Relaxed structures: amorphous SiO2/HfO2 with an oxide layer of 75% Ca and 25% Al

Each slab has the added oxide between SiO2 below and HfO2 above. Learned potentials melted, quenched and relaxed it. DFT then relaxed only its middle, for up to 12 steps.

A slab (Al2Ca6Hf24O105Si24), relaxed in r2SCAN:
161
Lattice="10.5 0 0 0 10.5 0 0 0 29" pbc="T T F"
O 2.121 7.28 5.441
O 0.8 4.905 5.457
O 3.674 9.359 5.746
O 0.813 2.128 5.802
O 10.127 7.461 5.812
O 4.831 1.484 5.85
O 3.021 3.514 5.917
Si 0.868 6.426 6.024
O 6.137 9.443 6.081
Si 1.425 3.586 6.205
O 0.05 10.174 6.215
Si 4.831 10.38 6.324
Si 3.241 7.932 6.412
Si 4.372 2.923 6.606
O 5.405 4.219 6.59
O 4.287 6.705 6.597
O 6.742 6.724 6.833
Si 9.913 8.779 6.765
Si 0.687 0.964 6.952
O 8.355 8.876 6.995
Si 6.857 8.357 7.077
Si 5.452 5.758 7.204
O 1.055 6.288 7.643
O 2.126 0.716 7.694
O 1.073 3.748 7.78
O 2.691 8.242 7.93
O 4.603 10.493 7.917
O 4.023 2.496 8.149
O 10.264 1.556 8.175
O 0.096 8.623 8.227
Si 3.498 0.993 8.547
Si 1.317 7.613 8.533
O 6.269 8.581 8.563
O 5.309 5.519 8.81
Si 0.381 2.865 8.935
O 7.325 4.329 9.6
O 9.736 3.617 9.745
O 3.608 0.92 10.146
O 1.547 2.697 10.065
Si 5.819 4.655 10.124
O 1.571 7.301 10.096
Ca 5.402 7.653 10.237
O 5.152 3.191 10.415
Si 8.599 4.382 10.551
O 9.108 5.917 10.836
Si 4.346 1.997 11.115
O 2.428 5.037 11.206
O 5.7 5.695 11.306
Si 1.868 3.493 11.448
Si 2.011 6.589 11.477
O 8.171 3.702 11.969
O 5.261 1.155 12.12
O 3.212 2.733 12.054
Si 9.577 6.627 12.207
O 3.191 7.484 12.177
O 9.244 8.206 12.233
O 0.701 6.432 12.438
O 0.724 3.396 12.534
O 0.714 10.09 12.887
O 8.946 5.708 13.423
Si 10.074 9.128 13.365
Si 8.139 4.232 13.509
O 3.972 9.774 13.501
Si 5.125 0.444 13.587
Si 3.791 8.139 13.629
O 6.516 10.15 13.75
Ca 0.268 1.514 13.9
O 5.238 7.484 13.899
Ca 4.288 3.689 14.015
O 6.659 4.486 14.139
O 9.041 10.182 14.155
Ca 0.461 4.688 14.356
O 8.983 3.235 14.459
O 10.364 7.963 14.465
O 5.046 1.633 14.675
O 2.767 7.77 14.795
Si 7.604 9.856 14.878
O 2.177 3.117 14.986
Hf 6.162 6.32 15.263
O 7.581 8.275 15.275
O 4.574 5.273 15.541
Ca 6.926 2.501 15.895
O 8.063 5.825 16.063
O 0.504 6.093 16.071
Al 1.666 7.495 16.053
Hf 9.305 7.556 16.132
O 7.505 0.329 16.156
O 0.882 1.37 16.408
Si 2.083 2.491 16.459
O 0.597 8.701 16.755
O 3.329 1.851 17.328
O 1.922 3.807 17.531
O 6.093 6.656 17.456
O 6.21 3.937 17.647
O 2.339 6.796 17.585
Ca 4.171 5.397 17.706
O 8.909 9.103 17.651
O 5.878 9.374 17.819
O 9.486 4.075 17.87
Hf 0.361 10.422 17.864
O 9.432 6.597 17.996
Al 7.54 10.388 18.004
Hf 7.684 5.349 18.056
Hf 0.652 5.474 18.127
O 2.51 9.766 18.057
Hf 4.34 0.169 18.282
O 6.294 1.268 18.31
O 9.019 1.044 18.386
O 0.898 1.579 19.153
Hf 9.622 2.72 19.315
Hf 5.822 2.884 19.347
Hf 5.887 7.93 19.259
Hf 2.462 8.061 19.283
Hf 2.514 2.752 19.35
O 4.151 6.951 19.413
Hf 9.311 8.029 19.43
O 7.569 6.734 19.601
O 0.762 6.868 19.606
O 4.132 1.558 19.724
O 4.141 4.097 19.667
O 0.445 9.405 19.696
O 7.696 3.81 19.765
O 0.764 4.097 19.803
O 7.648 9.407 19.783
O 4.254 9.39 19.854
O 9.419 2.948 21.447
O 2.42 2.952 21.443
O 5.918 2.954 21.445
O 2.42 8.2 21.459
O 5.918 8.201 21.459
O 9.419 8.197 21.458
O 2.42 0.226 21.647
O 5.922 0.226 21.649
O 2.419 5.478 21.644
O 5.925 5.478 21.649
O 9.422 5.476 21.645
O 9.42 0.221 21.652
Hf 0.67 4.363 21.929
Hf 4.171 4.366 21.929
Hf 7.672 4.364 21.933
Hf 0.671 9.612 21.943
Hf 4.17 9.613 21.943
Hf 7.669 9.611 21.945
Hf 2.421 1.702 23.029
Hf 5.921 1.702 23.03
Hf 9.421 1.697 23.031
Hf 2.421 6.945 23.038
Hf 5.922 6.947 23.04
Hf 9.422 6.944 23.038
O 0.673 2.992 23.4
O 4.167 2.994 23.4
O 7.666 2.991 23.402
O 0.671 8.239 23.415
O 4.169 8.239 23.415
O 7.666 8.238 23.416
O 0.671 0.554 23.461
O 4.171 0.555 23.459
O 7.671 0.552 23.465
O 0.67 5.798 23.46
O 4.17 5.799 23.459
O 7.676 5.798 23.463

A slab (Al2Ca6Hf24O105Si24), relaxed in r2SCAN:
161
Lattice="10.5 0 0 0 10.5 0 0 0 29" pbc="T T F"
O 8.537 1.519 5.408
O 7.627 9.33 5.445
O 7.318 6.586 5.51
O 9.685 7.836 5.641
O 8.149 4.062 5.683
O 0.241 3.421 5.751
O 1.026 5.926 5.915
Si 7.677 0.293 6.139
Si 9.214 2.897 6.068
O 5.529 4.662 6.055
Si 8.112 7.9 6.075
Si 7.079 5.138 6.245
O 2.837 4.144 6.303
Si 0.442 7.311 6.493
O 6.146 0.677 6.573
Si 1.261 4.443 6.552
O 1.574 8.473 6.759
Si 4.309 4.074 6.981
O 4.557 2.524 7.293
O 8.451 0.153 7.557
O 9.367 2.627 7.665
O 7.882 7.853 7.696
O 7.405 5.312 7.837
Si 5.653 1.527 7.892
O 10.353 6.924 7.944
O 3.285 7.091 8.057
Si 2.449 8.462 8.143
O 0.984 4.418 8.172
Si 8.473 1.536 8.425
O 4.376 4.827 8.416
O 7.002 2.208 8.495
O 3.362 9.729 8.491
Si 7.291 6.694 8.685
O 5.745 7.101 8.833
Si 4.351 6.326 8.991
O 5.284 0.639 9.142
Si 0.059 7.565 9.448
O 1.464 8.352 9.417
O 9.019 0.98 9.834
Si 0.762 4.697 9.757
Si 4.252 10.094 9.863
O 9.529 8.714 9.979
Ca 6.735 4.216 10.106
O 7.748 6.346 10.147
O 0.238 6.172 10.242
O 2.205 4.421 10.344
O 10.233 3.643 10.435
O 4.154 5.984 10.575
O 4.848 8.864 10.621
Si 9.293 10.141 10.758
O 3.484 0.601 10.895
O 4.079 3.184 11.388
Si 3.397 4.716 11.394
O 0.121 10.472 11.642
Ca 6.104 7.319 11.677
O 7.989 9.976 11.684
O 8.136 3.934 11.811
Si 3.452 1.785 11.978
Si 9.729 3.703 11.994
O 5.919 5.037 12.085
O 1.878 1.898 12.357
Si 0.503 1.138 12.71
O 9.835 2.241 12.701
O 2.86 5.163 12.799
O 10.431 4.817 12.895
Si 6.937 4.182 12.967
O 6.471 2.623 13.141
Si 7.589 9.649 13.252
O 4.166 1.407 13.42
O 7.492 8.068 13.403
O 6.214 10.467 13.57
Al 1.457 4.939 13.844
Si 5.739 1.466 14.003
O 0.657 0.447 14.195
O 7.578 4.824 14.25
O 8.677 10.381 14.186
Ca 9.211 6.505 14.466
O 1.189 6.489 14.652
O 1.619 3.588 14.899
Ca 2.762 0.121 15.107
Si 9.875 0.061 15.235
O 5.968 1.821 15.549
O 3.384 8.635 15.811
Ca 7.974 3.39 15.92
O 3.606 5.177 15.936
O 10.227 9.138 15.92
Al 2.781 3.537 16.149
Hf 2.542 6.887 16.05
O 9.601 1.317 16.204
O 3.429 1.84 16.225
O 9.355 5.357 16.299
Hf 4.952 1.911 17.575
O 1.136 6.999 17.635
Ca 4.997 8.628 17.646
O 6.222 3.567 17.714
O 1.096 0.056 17.849
O 5.951 0.181 17.817
O 3.611 3.639 17.845
O 6.275 6.699 17.752
O 8.95 3.334 17.924
O 0.956 3.468 17.863
O 3.651 6.856 17.871
Hf 10.358 8.778 17.949
Hf 10.035 5.178 18.075
Hf 10.096 1.648 18.241
Hf 4.841 5.258 18.17
O 9.097 7.31 18.392
O 8.975 10.158 18.394
O 3.465 1.53 19.104
Hf 7.249 0.127 19.377
Hf 7.49 3.439 19.402
Hf 2.262 3.502 19.401
Hf 7.413 6.86 19.359
Hf 2.329 7.007 19.427
O 3.388 8.862 19.357
Hf 2.293 10.493 19.47
O 8.604 5.162 19.555
O 8.618 1.714 19.675
O 3.449 5.238 19.73
O 6.095 1.843 19.824
O 0.932 5.286 19.81
O 0.834 8.683 19.819
O 6.505 8.726 19.77
O 0.921 1.768 19.888
O 6.095 5.191 19.855
O 7.289 0.006 21.506
O 2.044 3.49 21.528
O 7.291 3.495 21.507
O 2.042 6.995 21.531
O 7.29 6.999 21.51
O 2.044 10.497 21.529
O 4.762 3.497 21.711
O 10.017 3.492 21.715
O 4.76 6.999 21.707
O 10.017 6.995 21.718
O 4.76 10.498 21.709
O 10.016 10.494 21.713
Hf 0.634 1.744 22.01
Hf 5.879 1.748 21.99
Hf 0.631 5.243 22.012
Hf 5.878 5.248 21.991
Hf 0.633 8.746 22.012
Hf 5.877 8.75 21.988
Hf 3.299 3.494 23.11
Hf 8.54 3.493 23.096
Hf 3.299 6.996 23.11
Hf 8.54 6.996 23.097
Hf 3.299 10.496 23.111
Hf 8.54 10.497 23.095
O 2.003 1.748 23.487
O 4.448 1.745 23.527
O 9.689 1.742 23.529
O 7.247 1.752 23.466
O 2.002 5.245 23.487
O 4.446 5.247 23.525
O 9.686 5.243 23.528
O 7.246 5.25 23.464
O 2.003 8.747 23.487
O 4.447 8.746 23.526
O 9.687 8.746 23.53
O 7.247 8.755 23.46

A slab (Al2Ca6Hf24O105Si24), relaxed in r2SCAN:
161
Lattice="10.5 0 0 0 10.5 0 0 0 28" pbc="T T F"
O 0.289 7.352 5.004
O 8.168 8.371 5.003
O 5.524 9.154 5.134
O 7.539 0.433 5.163
O 8.546 5.795 5.212
O 2.95 8.216 5.209
O 7.878 3.098 5.538
Si 9.219 7.242 5.537
Si 7.068 9.426 5.605
O 3.415 0.221 5.865
O 9.895 1.526 5.932
O 10.325 4.081 5.909
Si 1.636 7.568 5.931
Si 4.06 9.236 5.864
Si 8.265 1.59 6.04
Si 8.732 4.411 6.031
O 1.94 2.366 6.058
Si 0.412 2.685 6.474
O 2.099 6.208 6.704
Si 2.875 1.327 6.909
O 1.203 8.597 7.121
O 9.375 7.399 7.155
O 7.112 9.356 7.237
O 4.313 8.902 7.415
O 7.849 1.303 7.619
O 4.19 2.051 7.555
O 8.316 4.594 7.575
O 6.36 6.777 7.811
Si 10.303 8.498 7.918
O 9.588 9.929 7.868
O 1.874 0.763 8.099
O 0.317 2.795 8.103
O 5.764 4.244 8.104
O 3.12 4.274 8.129
Si 2.657 5.803 8.178
Si 8.041 10.284 8.204
Si 6.967 5.292 8.278
Si 5.109 7.767 8.343
Si 4.426 3.384 8.457
O 3.954 6.67 8.634
Si 0.786 1.516 9.088
O 1.296 5.823 9.064
O 0.084 8.149 9.458
O 5.499 8.51 9.726
O 7.615 10.056 9.732
O 10.091 0.926 9.905
O 7.296 5.395 9.85
O 4.533 3.068 10.049
Si 0.564 6.812 10.225
O 1.875 1.966 10.3
Ca 1.973 4.207 10.54
O 9.677 6.083 10.668
Si 6.693 9.048 10.694
Si 8.107 6.225 10.964
O 7.654 7.766 11.008
O 1.691 6.816 11.294
Ca 8.811 0.617 11.67
Si 4.53 3.174 11.723
O 2.231 10.104 11.73
Si 2.157 1.23 11.765
O 3.654 4.465 12.041
O 6.469 9.932 11.99
O 3.624 1.848 12.181
O 0.651 4.205 12.252
O 5.988 3.094 12.445
O 7.676 5.536 12.395
O 0.825 1.657 12.656
O 8.835 2.85 12.682
Si 10.441 3.056 13.066
Al 7.435 3.863 13.103
Ca 2.095 5.737 13.104
O 3.964 8.478 13.159
Si 2.542 9.339 13.172
O 9.455 10.236 13.582
O 1.45 8.257 13.673
Al 7.368 6.389 14.009
Ca 5.41 10.312 13.98
O 8.554 7.629 14.077
O 2.764 0.063 14.191
O 5.771 6.973 14.194
Si 4.372 7.627 14.56
Si 8.867 9.135 14.577
O 0.049 3.012 14.664
O 7.365 4.706 14.73
O 0.419 5.642 14.801
Ca 0.789 0.852 14.952
O 3.181 6.603 14.974
O 7.461 9.714 15.244
Hf 1.125 7.348 15.434
O 4.472 8.836 15.637
O 10.152 8.925 15.673
Hf 0.198 4.258 16.364
O 1.85 3.131 16.598
O 8.897 3.328 16.787
Ca 3.507 4.669 16.878
O 9.044 5.89 16.944
O 5.372 0.621 16.956
Hf 7.406 4.718 16.986
O 5.572 5.64 16.988
O 1.547 5.886 17.006
O 1.849 8.481 17.006
O 1.874 0.437 17.111
O 9.12 0.648 17.054
Hf 7.22 9.985 17.26
Hf 3.68 9.702 17.361
Hf 0.088 9.703 17.664
O 5.981 8.594 17.869
O 8.669 8.723 17.878
O 6.914 3.147 18.251
Hf 1.931 2.036 18.412
O 3.784 2.974 18.369
Hf 8.975 2.067 18.47
O 0.209 3.098 18.507
Hf 5.374 1.839 18.626
Hf 5.344 6.879 18.595
Hf 1.925 7.023 18.644
Hf 9.142 6.945 18.681
O 3.666 8.199 18.652
O 3.732 0.467 19.043
O 7.22 0.636 19.014
O 3.625 5.752 19.03
O 7.272 5.955 18.972
O 0.301 8.264 18.996
O 0.172 0.621 19.104
O 0.216 5.785 19.166
O 1.952 1.73 20.729
O 5.448 1.727 20.728
O 8.952 1.725 20.727
O 1.944 6.978 20.723
O 5.451 6.976 20.725
O 8.954 6.975 20.725
O 8.951 4.447 20.915
O 1.95 4.452 20.919
O 5.452 4.45 20.919
O 1.952 9.704 20.92
O 5.451 9.7 20.917
O 8.951 9.7 20.916
Hf 0.202 0.32 21.21
Hf 3.702 0.321 21.211
Hf 7.202 0.318 21.21
Hf 0.2 5.569 21.207
Hf 3.701 5.568 21.207
Hf 7.203 5.567 21.208
Hf 1.95 2.984 22.312
Hf 5.451 2.982 22.31
Hf 8.951 2.983 22.31
Hf 1.949 8.232 22.308
Hf 5.45 8.233 22.307
Hf 8.951 8.232 22.308
O 0.201 1.692 22.683
O 3.702 1.693 22.684
O 7.2 1.691 22.679
O 0.199 4.134 22.737
O 3.7 4.134 22.737
O 7.202 4.133 22.738
O 0.2 6.941 22.681
O 3.697 6.942 22.675
O 7.203 6.941 22.677
O 0.2 9.383 22.737
O 3.701 9.383 22.737
O 7.2 9.382 22.736

A slab (Al2Ca6Hf24O105Si24), relaxed in r2SCAN:
161
Lattice="10.5 0 0 0 10.5 0 0 0 29" pbc="T T F"
O 8.62 4.161 5.38
O 0.747 5.16 5.538
O 5.714 4.137 5.573
O 2.702 7.331 5.666
O 5.277 7.773 5.852
O 3.892 2.138 6
O 7.341 6.293 5.989
Si 7.195 4.681 6.051
Si 10.064 4.243 6.2
O 3.81 9.864 6.177
O 3.202 4.806 6.288
Si 2.022 5.938 6.255
Si 4.367 3.67 6.423
Si 3.845 8.242 6.42
O 0.061 2.708 6.549
O 7.486 8.92 6.638
Si 6.628 7.547 6.706
O 9.301 0.423 6.819
Si 3.911 0.792 6.958
Si 8.727 9.537 7.47
O 7.202 4.192 7.589
O 1.394 6.51 7.638
O 9.757 8.275 7.552
Si 9.943 1.676 7.673
O 9.688 4.899 7.651
O 2.667 0.768 7.969
O 5.21 1.019 7.954
O 4.679 3.568 8.012
O 3.847 7.892 8.024
O 6.277 7.185 8.273
Si 0.535 7.675 8.358
Si 8.517 4.153 8.508
O 8.979 2.593 8.625
O 1.433 8.998 8.602
O 0.371 0.977 8.805
Si 5.148 2.332 8.941
O 8.257 10.079 8.92
Si 1.675 0.043 9.006
Si 4.896 7.31 9.131
O 6.484 2.627 9.848
O 8.288 5.095 9.761
O 4.347 5.924 9.766
O 0.221 7.082 9.84
O 3.957 2.031 10.02
O 4.965 8.332 10.337
Si 8.163 10.212 10.537
O 2.152 0.231 10.569
O 6.563 10.197 10.925
Si 2.715 1.774 11.012
O 8.436 1.249 11.067
O 1.482 2.694 11.224
Si 3.711 5.527 11.205
O 2.101 5.759 11.246
Si 7.272 2.354 11.283
Si 8.393 5.133 11.348
Si 0.653 6.578 11.315
O 9.118 9.209 11.258
Si 5.582 9.136 11.575
O 4.146 4.084 11.685
O 8.276 3.584 11.818
O 9.908 5.557 11.796
O 7.095 5.914 11.869
Ca 0.376 9.82 12.304
O 4.401 6.497 12.377
O 4.316 9.714 12.371
O 6.205 2.218 12.465
O 0.925 7.635 12.478
O 3.493 1.609 12.567
O 6.353 8.217 12.651
Si 6.016 6.656 12.832
Al 4.721 2.994 12.87
Ca 0.07 3.2 12.855
Si 3.689 0.186 13.454
O 0.145 0.988 13.925
Ca 2.343 6.476 13.93
O 2.237 10.092 13.882
O 1.603 4.483 14.111
O 6.116 6.107 14.297
O 4.738 3.613 14.527
O 4.441 0.486 14.807
Si 1.319 0.588 14.93
O 9.782 3.461 15.128
O 2.256 1.912 15.324
Al 5.099 5.195 15.354
Hf 1.033 3.645 15.808
O 3.625 6.026 15.824
Hf 4.367 2.154 16.048
Ca 7.802 3.275 16.047
O 6.252 1.677 16.201
O 1.11 10.251 16.286
O 6.187 4.854 16.651
O 1.05 5.278 17.093
Ca 3.198 9.778 17.231
O 3.811 3.721 17.377
O 0.869 2.572 17.583
O 5.303 9.296 17.687
Ca 10.007 0.644 17.762
O 4.334 1.226 17.834
O 8.2 1.858 17.773
Hf 3.09 5.713 17.775
O 8.4 6.978 17.826
O 8.145 9.762 17.805
Hf 6.522 0.557 17.933
O 8.445 4.452 18
O 2.108 7.526 18.036
Hf 9.975 5.749 18.269
Hf 6.742 5.813 18.32
O 4.748 6.596 18.475
Hf 4.338 2.849 19.301
Hf 8.385 8.528 19.3
O 6.284 2.029 19.401
Hf 8.164 2.977 19.428
Hf 5.081 8.441 19.433
Hf 1.104 2.911 19.51
O 10.174 7.23 19.593
Hf 1.254 8.489 19.554
O 2.965 4.583 19.658
O 6.776 7.338 19.72
O 3.121 9.381 19.726
O 10.239 9.765 19.673
O 2.794 1.875 19.845
O 9.92 1.952 19.798
O 6.624 4.549 19.846
O 10.261 4.573 19.847
O 6.592 9.853 19.892
O 1.329 3.402 21.528
O 4.828 3.407 21.526
O 8.336 3.402 21.528
O 1.333 8.651 21.536
O 4.832 8.656 21.534
O 8.341 8.651 21.537
O 1.328 0.679 21.731
O 4.83 0.681 21.726
O 8.333 0.677 21.73
O 1.331 5.93 21.729
O 4.832 5.934 21.721
O 8.333 5.93 21.726
Hf 3.082 4.819 22.01
Hf 6.581 4.82 22.009
Hf 10.082 4.817 22.014
Hf 3.079 10.068 22.018
Hf 6.58 10.068 22.018
Hf 10.082 10.065 22.022
Hf 1.329 2.157 23.116
Hf 4.829 2.157 23.11
Hf 8.33 2.154 23.114
Hf 1.332 7.402 23.12
Hf 4.833 7.404 23.116
Hf 8.335 7.401 23.119
O 3.08 1.011 23.541
O 6.578 1.011 23.538
O 10.079 1.009 23.544
O 3.079 3.452 23.485
O 6.578 3.451 23.48
O 10.08 3.45 23.49
O 3.085 6.257 23.538
O 6.582 6.257 23.537
O 10.081 6.255 23.542
O 3.08 8.7 23.492
O 6.583 8.699 23.49
O 10.085 8.698 23.499

A slab (Al2Ca6Hf24O105Si24), relaxed in r2SCAN:
161
Lattice="10.5 0 0 0 10.5 0 0 0 28" pbc="T T F"
O 6.755 5.609 5.023
O 3.919 6.022 5.013
O 9.316 6.219 5.03
O 10.026 8.776 5.029
O 8.464 3.611 5.197
O 1.366 6.71 5.196
O 8.96 0.891 5.412
Si 8.218 5.173 5.596
Si 10.4 7.28 5.597
O 2.693 2.35 5.71
Si 5.292 5.45 5.696
O 5.055 3.831 5.764
O 0.951 0.298 5.877
Si 9.948 10.167 5.88
Si 2.692 6.386 6.047
Si 8.991 2.382 6.116
O 4.995 1.237 6.404
Si 4.161 2.634 6.381
O 0.071 2.704 6.389
Si 1.38 1.749 6.475
O 3.12 7.67 6.941
O 5.299 9.043 7.015
O 2.547 5.173 7.14
O 5.401 6.365 7.063
O 8.339 5.241 7.215
O 10.437 7.407 7.228
O 9.418 9.768 7.378
Si 5.199 0.071 7.53
O 8.08 2.36 7.47
Si 4.609 7.704 7.598
O 3.86 3.095 7.904
O 1.715 1.569 8.039
O 6.625 0.3 8.238
Si 9.597 8.398 8.228
O 3.906 0.121 8.509
Si 3.162 4.442 8.468
O 8.208 7.57 8.497
Si 7.911 1.286 8.668
Si 8.342 5.941 8.656
O 9.531 0.998 9.046
O 4.782 7.728 9.199
Si 0.632 1.286 9.32
O 4.261 5.228 9.35
O 1.967 4.273 9.539
O 7.095 5.295 9.459
O 9.618 5.649 9.613
O 10.399 8.599 9.584
O 1.577 0.105 9.922
Si 3.216 0.31 9.984
O 7.304 1.937 9.993
Si 4.439 6.545 10.247
O 0.54 2.427 10.47
O 3.514 1.752 10.644
Si 1.41 3.704 10.951
Si 6.809 5.157 11.035
O 3.091 6.985 11.022
O 3.687 9.578 10.966
Si 9.682 5.764 11.242
Si 10.355 8.719 11.203
O 5.629 6.247 11.34
Si 6.758 2.132 11.481
O 6.347 3.716 11.546
O 9.428 9.929 11.629
O 0.388 4.787 11.665
O 9.799 7.286 11.749
Si 2.864 8.429 11.77
O 8.191 5.416 11.876
O 1.313 8.795 11.884
O 5.469 1.312 11.984
O 2.483 3.399 12.13
Si 3.833 2.133 12.31
O 7.937 1.847 12.54
Al 8.602 0.245 12.896
O 3.163 0.942 13.193
O 3.503 8.286 13.223
O 4.573 3.151 13.418
Ca 5.016 10.123 13.577
O 7.371 9.729 13.695
Ca 3.046 4.533 14.137
O 9.559 0.477 14.342
Ca 6.621 3.381 14.334
Ca 1.32 0.867 14.406
Ca 7.873 7.071 14.409
O 9.778 6.033 14.797
Al 2.956 8.106 14.903
O 6.417 5.509 15.173
O 2.389 6.468 15.279
O 1.562 9.133 15.26
O 1.473 3.676 15.504
O 4.387 8.956 15.508
O 6.778 1.46 15.567
Hf 8.026 10.409 15.586
Hf 0.626 5.62 16.022
O 7.345 8.556 16.14
O 1.391 0.951 16.671
O 4.833 3.668 17.046
Hf 0.812 9.477 17.024
O 9.537 10.478 16.977
O 10.022 4.106 17.126
Hf 6.067 5.407 17.102
Hf 5.572 9.051 17.114
O 4.629 0.528 17.156
O 7.329 3.707 17.155
O 0.16 7.371 17.235
O 5.072 7.143 17.283
Hf 1.118 2.824 17.36
Hf 6.176 1.986 17.533
O 7.115 0.035 17.764
O 2.145 4.669 17.935
O 7.771 5.987 18.205
O 2.262 9.308 18.343
Hf 8.731 3.938 18.621
Hf 3.492 0.371 18.748
Ca 3.317 7.203 18.682
Hf 9.275 7.188 18.705
Hf 8.81 0.52 18.795
O 2.446 2.148 18.768
Hf 3.719 3.809 18.758
O 7.637 2.172 19.007
O 10.145 2.159 18.956
O 4.855 9.22 19.121
O 4.942 2.067 19.236
O 4.879 5.411 19.188
O 9.865 9.152 19.173
O 10.118 5.553 19.297
O 3.693 0.346 20.858
O 8.943 0.351 20.855
O 3.697 3.847 20.858
O 8.946 3.852 20.857
O 8.95 7.344 20.858
O 3.699 7.352 20.861
O 0.968 0.346 21.051
O 6.217 0.347 21.054
O 0.972 3.847 21.053
O 6.221 3.848 21.052
O 0.976 7.346 21.052
O 6.224 7.345 21.054
Hf 5.103 2.097 21.341
Hf 10.354 2.097 21.339
Hf 5.107 5.596 21.342
Hf 10.356 5.597 21.342
Hf 5.104 9.095 21.343
Hf 10.356 9.095 21.338
Hf 2.439 0.345 22.44
Hf 7.688 0.347 22.439
Hf 2.439 3.844 22.442
Hf 7.691 3.847 22.441
Hf 2.442 7.345 22.443
Hf 7.693 7.345 22.442
O 3.73 2.096 22.81
O 8.981 2.099 22.808
O 3.734 5.594 22.811
O 8.984 5.596 22.814
O 3.734 9.097 22.816
O 8.983 9.098 22.806
O 1.29 2.094 22.868
O 6.54 2.098 22.869
O 1.292 5.596 22.871
O 6.544 5.596 22.871
O 1.292 9.094 22.867
O 6.542 9.095 22.868

A slab (Al2Ca6Hf24O105Si24), relaxed in r2SCAN:
161
Lattice="10.5 0 0 0 10.5 0 0 0 29" pbc="T T F"
O 10.116 6.56 5.55
O 10.09 9.16 5.48
O 9.346 1.275 5.564
O 9.196 4.045 5.696
O 2.081 8.043 5.79
Si 0.441 7.893 6.061
O 7.469 5.895 6.23
Si 9.087 5.543 6.341
Si 9.2 10.285 6.256
O 4.703 9.292 6.38
O 7.614 9.796 6.353
O 5.853 1.203 6.546
Si 9.341 2.633 6.485
O 4.55 5.86 6.537
Si 3.198 8.731 6.862
Si 6.062 10.117 6.892
O 5.995 3.833 7.007
Si 6.083 5.442 7.003
O 0.166 2.857 7.387
Si 6.465 2.39 7.489
O 8.076 2.392 7.465
O 2.293 9.936 7.456
Si 3.392 6.002 7.738
O 0.282 7.858 7.703
O 10.027 10.475 7.661
O 1.754 5.787 7.804
O 9.614 5.577 7.918
O 3.493 7.612 8.015
O 6.267 6.156 8.447
Si 1.002 10.329 8.356
Si 0.398 6.431 8.514
O 6.15 9.936 8.508
O 3.85 4.76 8.708
O 1.461 1.271 8.937
Si 0.568 2.601 8.929
O 6.029 2.026 9.007
O 0.88 9.337 9.612
Si 6.101 0.523 9.714
O 1.786 3.491 9.727
Si 6.749 6.276 9.947
O 9.962 2.736 10.095
Si 3.045 4.474 10.13
O 8.33 6.318 10.105
O 0.221 6.62 10.067
O 4.762 0.121 10.558
O 7.459 0.418 10.616
O 6.403 4.818 10.62
O 6.003 7.46 10.743
O 2.575 5.742 10.918
O 8.697 8.586 10.941
O 4.111 3.621 11.111
Si 9.522 7.14 11.104
Ca 8.583 4.215 11.204
Si 0.786 9.539 11.188
O 10.114 0.185 11.488
Si 8.531 10.081 11.518
O 2.207 10.301 11.549
Ca 1.197 2.018 11.764
Si 5.376 4.368 11.842
Si 3.834 10.074 11.767
O 0.445 8.185 11.951
O 3.992 8.455 12.049
Si 5.317 7.41 12.216
O 4.865 5.832 12.429
O 9.297 6.152 12.362
O 6.435 3.504 12.717
Ca 2.114 6.878 12.775
O 4.174 0.525 13.009
O 8.064 10.085 13.045
O 6.109 7.932 13.467
O 1.838 1.519 13.905
O 3.903 3.067 13.901
Si 3.437 1.494 14.131
O 8.457 1.983 14.143
Al 7.232 3.278 14.32
O 2.199 5.219 14.299
Ca 8.18 7.028 14.273
Si 8.348 0.364 14.476
Si 3.494 4.347 14.846
O 7.587 4.93 14.781
O 2.374 8.455 14.751
O 4.737 5.285 15.149
O 9.724 10.218 15.072
O 10.328 6.877 15.159
Ca 4.681 8.734 15.211
O 6.992 0.163 15.366
O 4.039 0.868 15.488
Ca 0.538 1.452 15.847
O 6.284 2.967 15.803
Hf 0.847 8.542 15.909
Hf 0.943 5.384 15.962
O 2.722 3.724 16.148
O 10.349 3.71 16.055
O 6.538 7.23 16.193
Hf 6.381 5.189 16.406
Hf 5.769 1.221 16.578
O 1.434 7.066 17.143
O 1.165 10.091 17.205
O 5.256 9.534 17.426
O 8.2 4.778 17.633
Al 6.645 8.348 17.606
O 4.786 4.7 17.737
O 8.141 9.208 17.742
Hf 9.86 3.463 18.031
O 1.185 4.73 17.983
O 9.314 1.578 18.058
O 4.148 1.709 18.121
Hf 3.054 3.386 18.118
O 6.582 1.212 18.402
O 1.352 2.197 18.404
O 6.492 7.006 18.781
Hf 8.263 0.111 19.06
Hf 1.243 0.29 19.073
Hf 4.885 0.127 19.245
Hf 1.35 6.307 19.251
O 9.967 6.957 19.26
O 3.197 7.06 19.311
Hf 4.823 5.875 19.389
Hf 8.252 5.879 19.37
O 2.995 10.013 19.691
O 9.753 4.361 19.796
O 3.128 4.458 19.79
O 10.091 9.945 19.766
O 6.539 4.717 19.893
O 6.525 9.645 19.85
O 1.271 0.485 21.427
O 4.783 0.48 21.431
O 8.283 0.485 21.429
O 1.266 5.733 21.424
O 4.782 5.73 21.426
O 8.27 5.736 21.427
O 1.271 3.209 21.617
O 4.774 3.204 21.615
O 8.272 3.209 21.619
O 1.277 8.46 21.613
O 4.779 8.457 21.619
O 8.278 8.458 21.624
Hf 3.023 4.323 21.905
Hf 6.523 4.327 21.91
Hf 10.021 4.328 21.908
Hf 3.028 9.576 21.91
Hf 6.53 9.575 21.913
Hf 10.027 9.58 21.911
Hf 1.272 1.743 23.009
Hf 4.775 1.742 23.01
Hf 8.275 1.742 23.01
Hf 1.274 6.993 23.004
Hf 4.777 6.99 23.007
Hf 8.276 6.99 23.011
O 3.025 0.451 23.378
O 6.531 0.452 23.382
O 10.028 0.452 23.384
O 3.024 2.892 23.435
O 6.521 2.893 23.439
O 10.022 2.894 23.437
O 3.024 5.7 23.369
O 6.525 5.7 23.383
O 10.021 5.702 23.379
O 3.025 8.14 23.435
O 6.525 8.142 23.441
O 10.03 8.143 23.437
